Relaxed structures: I4/mmm Bi2O2Te(103) on R-3m SnSb2Te4(0001)

3 cells of Bi2O2Te(103) on 6 of SnSb2Te4(0001), with [31-1] along [1-210]; the film is strained by −1.4% and −4.9% in the plane and +3.1% along its normal. The learned potential PET-MAD placed the film on the substrate, for up to three pairs of terminations. DFT then relaxed up to 6 Å on each side of the interface, with the rest of the substrate held and the rest of the film rigid, and the same atoms of each slab alone.

The interface (48 Bi, 48 O, 24 Sb, 12 Sn and 72 Te atoms), relaxed in r2SCAN+rVV10:
204
Lattice="-8.6659 0 0 2.1665 -11.2573 0 0 0 64" pbc="T T F"
Te -4.331 -10.002 7.079
Te 0.002 -10.002 7.079
Te -6.498 -6.25 7.079
Te -2.165 -6.25 7.079
Te -4.331 -2.498 7.079
Te 0.002 -2.498 7.079
Sb -6.495 -11.251 8.744
Sb -2.162 -11.251 8.744
Sb -4.329 -7.498 8.744
Sb 0.004 -7.498 8.744
Sb -6.495 -3.746 8.744
Sb -2.162 -3.746 8.744
Te -6.501 -8.754 10.727
Te -2.168 -8.754 10.727
Te -4.335 -5.001 10.727
Te -0.002 -5.001 10.727
Te -6.501 -1.249 10.727
Te -2.168 -1.249 10.727
Sn -4.333 -10.007 12.601
Sn 0 -10.007 12.601
Sn -6.499 -6.254 12.601
Sn -2.167 -6.254 12.601
Sn -4.333 -2.502 12.601
Sn 0 -2.502 12.601
Te -4.333 -7.505 14.481
Te 0 -7.505 14.481
Te -6.499 -3.752 14.481
Te -2.167 -3.752 14.481
Te -4.333 0 14.481
Te 0 0 14.481
Sb -6.499 -8.756 16.456
Sb -2.167 -8.756 16.456
Sb -4.333 -5.003 16.456
Sb 0 -5.003 16.456
Sb -6.499 -1.251 16.456
Sb -2.167 -1.251 16.456
Te -4.333 -10.007 18.114
Te 0 -10.007 18.114
Te -6.499 -6.254 18.114
Te -2.167 -6.254 18.114
Te -4.333 -2.502 18.114
Te 0 -2.502 18.114
Te -4.333 -7.505 21.19
Te 0 -7.505 21.19
Te -6.499 -3.752 21.19
Te -2.167 -3.752 21.19
Te -4.333 0 21.19
Te 0 0 21.19
Sb -6.499 -8.756 22.848
Sb -2.167 -8.756 22.848
Sb -4.333 -5.003 22.848
Sb 0 -5.003 22.848
Sb -6.499 -1.251 22.848
Sb -2.167 -1.251 22.848
Te -4.333 -10.007 24.823
Te 0 -10.007 24.823
Te -6.499 -6.254 24.823
Te -2.167 -6.254 24.823
Te -4.333 -2.502 24.823
Te 0 -2.502 24.823
Sn -4.333 -7.505 26.704
Sn 0 -7.505 26.704
Sn -6.499 -3.752 26.704
Sn -2.167 -3.752 26.704
Sn -4.333 0 26.704
Sn 0 0 26.704
Te -6.488 -8.764 28.6
Te -2.178 -8.795 28.57
Te -4.319 -5.015 28.582
Te 0.027 -4.997 28.581
Te -6.526 -1.255 28.616
Te -2.183 -1.27 28.572
Sb -6.547 -6.16 30.544
Sb -2.218 -6.225 30.548
Sb -4.346 -2.514 30.519
Sb -4.297 -9.958 30.55
Sb 0.069 -9.996 30.599
Sb 0.015 -2.438 30.576
Te -4.29 -7.485 32.221
Te 0.038 -7.511 32.192
Te -2.235 -3.83 32.211
Te -6.542 -3.724 32.249
Te -4.296 -0.056 32.202
Te -6.489 -11.244 32.275
O -0.332 -9.642 34.809
O -1.044 -5.841 34.825
O -1.758 -2.092 34.804
Bi -2.54 -10.09 35.44
Bi -3.225 -6.318 35.448
Bi -3.965 -2.57 35.426
Te -6.817 -1.243 35.504
Te -5.404 -8.747 35.573
Bi 0.158 -7.648 35.627
Te -6.108 -5.018 35.608
Bi -1.287 -0.119 35.635
Bi -0.565 -3.872 35.678
O -1.952 -8.007 36.311
O -2.677 -4.252 36.32
O -3.409 -0.521 36.299
O -2.889 -10.143 37.679
O -3.607 -6.384 37.688
O -4.337 -2.635 37.661
Bi -5.106 -10.59 38.289
Bi -5.829 -6.845 38.271
Bi -6.545 -3.091 38.29
Te 0.593 -9.338 38.424
Te -0.126 -5.583 38.416
Te -0.848 -1.835 38.406
Bi -2.389 -8.108 38.607
Bi -3.118 -4.351 38.612
Bi -3.836 -0.604 38.6
O -4.538 -8.57 39.246
O -5.268 -4.796 39.247
O -5.983 -1.056 39.245
O -5.557 -10.705 40.647
O -6.279 -6.952 40.647
O -7.001 -3.2 40.647
Bi 0.926 -11.164 41.331
Bi 0.204 -7.412 41.331
Bi -0.518 -3.659 41.331
Te -2.039 -9.915 41.427
Te -2.761 -6.163 41.427
Te -3.484 -2.41 41.427
Bi -5.011 -8.675 41.528
Bi -5.733 -4.922 41.528
Bi -6.455 -1.17 41.528
O 1.475 -9.133 42.21
O 0.753 -5.38 42.21
O 0.031 -1.628 42.21
O -0.211 -7.54 43.638
O -0.933 -3.787 43.638
O -1.655 -0.035 43.638
Bi -2.394 -7.999 44.321
Bi -3.116 -4.247 44.321
Bi -3.838 -0.494 44.321
Te -4.637 -10.502 44.417
Te -5.36 -6.75 44.417
Te -6.082 -2.997 44.417
Bi 1.057 -9.262 44.519
Bi 0.335 -5.509 44.519
Bi -0.387 -1.757 44.519
O -1.123 -9.72 45.201
O -1.845 -5.967 45.201
O -2.567 -2.215 45.201
O -2.809 -8.127 46.628
O -3.532 -4.374 46.628
O -4.254 -0.622 46.628
Bi -4.992 -8.586 47.311
Bi -5.714 -4.833 47.311
Bi -6.437 -1.081 47.311
Te 1.43 -11.089 47.408
Te 0.708 -7.337 47.408
Te -0.014 -3.584 47.408
Bi -1.541 -9.849 47.509
Bi -2.263 -6.096 47.509
Bi -2.986 -2.344 47.509
O -3.721 -10.307 48.191
O -4.443 -6.554 48.191
O -5.166 -2.802 48.191
O -5.408 -8.713 49.618
O -6.13 -4.961 49.618
O -6.852 -1.209 49.618
Bi 1.075 -9.173 50.302
Bi 0.353 -5.42 50.302
Bi -0.369 -1.668 50.302
Te -1.89 -7.924 50.398
Te -2.612 -4.171 50.398
Te -3.334 -0.419 50.398
Bi -4.139 -10.436 50.499
Bi -4.862 -6.683 50.499
Bi -5.584 -2.931 50.499
O -6.319 -10.894 51.181
O -7.042 -7.141 51.181
O -7.764 -3.389 51.181
O 0.599 -9.294 52.58
O -0.123 -5.542 52.58
O -0.845 -1.79 52.58
Bi -1.555 -9.755 53.18
Bi -2.277 -6.003 53.18
Bi -2.999 -2.25 53.18
Te -4.537 -8.509 53.365
Te -5.26 -4.757 53.365
Te -5.982 -1.004 53.365
Bi 1.881 -10.998 53.559
Bi 1.159 -7.245 53.559
Bi 0.437 -3.493 53.559
O -1.064 -7.719 54.126
O -1.786 -3.966 54.126
O -2.509 -0.214 54.126
O -1.98 -9.842 55.499
O -2.703 -6.09 55.499
O -3.425 -2.337 55.499
Bi -4.103 -10.238 56.127
Bi -4.825 -6.485 56.127
Bi -5.547 -2.733 56.127
Te 1.462 -9.108 56.284
Te 0.74 -5.355 56.284
Te 0.018 -1.603 56.284
Bi -1.435 -7.787 56.351
Bi -2.157 -4.034 56.351
Bi -2.879 -0.282 56.351
O -3.609 -8.238 56.965
O -4.332 -4.485 56.965
O -5.054 -0.733 56.965

The strained slab of I4/mmm Bi2O2Te(103) alone (48 Bi, 48 O and 24 Te atoms), relaxed in r2SCAN+rVV10:
120
Lattice="-8.6659 0 0 2.1665 -11.2573 0 0 0 35.84" pbc="T T F"
O -0.33 -9.633 6.823
O -1.052 -5.88 6.822
O -1.775 -2.128 6.822
Bi -2.543 -10.095 7.48
Bi -3.265 -6.342 7.48
Bi -3.988 -2.59 7.48
Te -5.384 -8.739 7.574
Te -6.107 -4.987 7.574
Te -6.829 -1.234 7.574
Bi 0.137 -7.661 7.674
Bi -0.585 -3.909 7.674
Bi -1.308 -0.157 7.674
O -1.966 -8.029 8.343
O -2.688 -4.276 8.343
O -3.41 -0.524 8.343
O -2.889 -10.15 9.691
O -3.612 -6.398 9.691
O -4.333 -2.646 9.691
Bi -5.117 -10.614 10.279
Bi -5.839 -6.862 10.28
Bi -6.561 -3.109 10.28
Te 0.586 -9.348 10.434
Te -0.136 -5.595 10.434
Te -0.858 -1.843 10.434
Bi -2.403 -8.12 10.638
Bi -3.125 -4.367 10.639
Bi -3.848 -0.615 10.638
O -4.549 -8.571 11.257
O -5.271 -4.819 11.257
O -5.994 -1.066 11.257
O -5.573 -10.723 12.654
O -6.295 -6.971 12.654
O -7.017 -3.218 12.654
Bi 0.91 -11.183 13.337
Bi 0.188 -7.43 13.337
Bi -0.534 -3.678 13.337
Te -2.056 -9.933 13.434
Te -2.778 -6.181 13.434
Te -3.5 -2.429 13.434
Bi -5.027 -8.693 13.535
Bi -5.749 -4.941 13.535
Bi -6.471 -1.188 13.535
O 1.459 -9.151 14.217
O 0.737 -5.398 14.217
O 0.015 -1.646 14.217
O -0.228 -7.558 15.644
O -0.95 -3.805 15.644
O -1.672 -0.053 15.644
Bi -2.411 -8.017 16.328
Bi -3.133 -4.265 16.328
Bi -3.855 -0.512 16.328
Te -4.654 -10.52 16.424
Te -5.376 -6.768 16.424
Te -6.098 -3.015 16.424
Bi 1.041 -9.28 16.525
Bi 0.318 -5.527 16.525
Bi -0.404 -1.775 16.525
O -1.139 -9.738 17.207
O -1.862 -5.985 17.207
O -2.584 -2.233 17.207
O -2.826 -8.145 18.635
O -3.548 -4.392 18.635
O -4.27 -0.64 18.635
Bi -5.009 -8.604 19.318
Bi -5.731 -4.852 19.318
Bi -6.453 -1.099 19.318
Te 1.414 -11.107 19.415
Te 0.692 -7.355 19.415
Te -0.031 -3.602 19.415
Bi -1.558 -9.867 19.516
Bi -2.28 -6.114 19.516
Bi -3.002 -2.362 19.516
O -3.738 -10.325 20.198
O -4.46 -6.572 20.198
O -5.182 -2.82 20.198
O -5.424 -8.732 21.625
O -6.146 -4.979 21.625
O -6.869 -1.227 21.625
Bi 1.059 -9.191 22.308
Bi 0.337 -5.439 22.308
Bi -0.386 -1.686 22.308
Te -1.907 -7.942 22.405
Te -2.629 -4.189 22.405
Te -3.351 -0.437 22.405
Bi -4.156 -10.454 22.506
Bi -4.878 -6.701 22.506
Bi -5.6 -2.949 22.506
O -6.336 -10.912 23.188
O -7.058 -7.159 23.188
O -7.78 -3.407 23.188
O 0.583 -9.313 24.587
O -0.139 -5.56 24.587
O -0.861 -1.808 24.587
Bi -1.571 -9.774 25.187
Bi -2.294 -6.021 25.187
Bi -3.016 -2.269 25.187
Te -4.554 -8.527 25.372
Te -5.276 -4.775 25.372
Te -5.998 -1.022 25.372
Bi 1.865 -11.016 25.565
Bi 1.142 -7.264 25.565
Bi 0.42 -3.511 25.565
O -1.081 -7.737 26.133
O -1.803 -3.985 26.133
O -2.525 -0.232 26.133
O -1.997 -9.861 27.505
O -2.719 -6.108 27.505
O -3.441 -2.356 27.505
Bi -4.119 -10.256 28.133
Bi -4.841 -6.503 28.133
Bi -5.564 -2.751 28.133
Te 1.446 -9.126 28.29
Te 0.724 -5.374 28.29
Te 0.002 -1.621 28.29
Bi -1.451 -7.805 28.357
Bi -2.174 -4.053 28.357
Bi -2.896 -0.3 28.357
O -3.626 -8.256 28.972
O -4.348 -4.503 28.972
O -5.07 -0.751 28.972
